Relaxed crystal structures

CsPbCl3 (Pm-3m), relaxed in HSEsol:
{"group": "Pm-3m", "cell": {"a": 5.623}, "sites": [["Cs", "1a", 0, 0, 0], ["Pb", "1b", 0.5, 0.5, 0.5], ["Cl", "3c", 0, 0.5, 0.5]]}

CsTlCl3 (Fm-3m), relaxed in HSEsol:
{"group": "Fm-3m", "cell": {"a": 11.059}, "sites": [["Cs", "8c", 0.25, 0.25, 0.25], ["Tl", "4a", 0, 0, 0], ["Tl", "4b", 0.5, 0.5, 0.5], ["Cl", "24e", 0.2322, 0, 0]]}

CsSnCl3 (R3m), relaxed in HSEsol:
{"group": "R3m", "cell": {"a": 8.088, "c": 9.185}, "sites": [["Cs", "3a", 0, 0, 0], ["Sn", "3a", 0, 0, 0.4931], ["Cl", "9b", 0.1491, 0.8509, 0.3276]]}
